Crystal record: Sr6SbAs2Br3 (C2/m)

Sr6SbAs2Br3 was built from Sr2SbBr (R-3m; itself a constructed crystal) by replacing 66.7% of the Sb by As in an ordered pattern.

Method
r2SCAN: meta-GGA DFT (our DFT code), gave the structure
HSE06: hybrid DFT (VASP), at the r2SCAN geometry
PBEsol: plane-wave DFT (our DFT code), relaxed for itself

Computing times, on virtual CPUs of a shared AMD EPYC server
Method | k-points | One run
r2SCAN (our DFT code) | 4×4×4 | 1.9 min on 1 CPU
PBEsol (our DFT code) | 4×4×4 | 68 s on 1 CPU
mTASK (VASP) | 4×4×4 | not given
HSE06 (VASP) | 2×2×2 | not given
DD-RSH-CAM+SOC (our DFT code) | 2×2×2 | 2.1 min on 4 CPUs
One run is the wall time to compute the 12-atom cell from scratch, at fixed geometry with those k-points, plus any analysis of its bands, orbitals and charges, which differs between methods. One run of DD-RSH-CAM+SOC (our DFT code) leaves out the run for its permittivity.

Spin-orbit coupling is left out of the properties listed below, though the crystal holds Sb. The formation energy's elemental references include the Br2 molecule.

Properties
Property | r2SCAN | HSE06 | PBEsol
Band gap (eV) | 1.67 | 1.90 | 1.18
Formation energy (eV/atom) | −1.846 | n/a | −1.601
Volume per atom (Å³) | 34.56 | n/a | 33.14
Mean static permittivity | 12.4 | n/a | n/a
Bulk modulus (GPa) | n/a | n/a | 28
Harmonic-mean hole mass (m_e) | 0.67 | n/a | 0.51

In r2SCAN the gap is direct in this ordered cell; the valence edge is mainly As p and Sb p. mTASK in the program VASP disagrees on the band gap, giving 2.91 eV.

Stability
At 0 K, r2SCAN finds no imaginary vibration at the zone centre. Its r2SCAN energy of mixing from Sr2SbBr and Sr2AsBr in the R-3m structure is +4 meV/atom.

Structure
{"space_group": "C2/m (No. 12)", "abc_angstrom": [8.029, 13.915, 7.89], "angles": [90, 109.78, 90], "sites": [["Br", "2c", 0, 0, 0.5], ["Br", "4h", 0, 0.3311, 0.5], ["Sr", "8j", 0.2451, 0.3267, 0.216], ["Sr", "4i", 0.2255, 0, 0.2174], ["As", "4g", 0, 0.1664, 0], ["Sb", "2b", 0, 0.5, 0]]}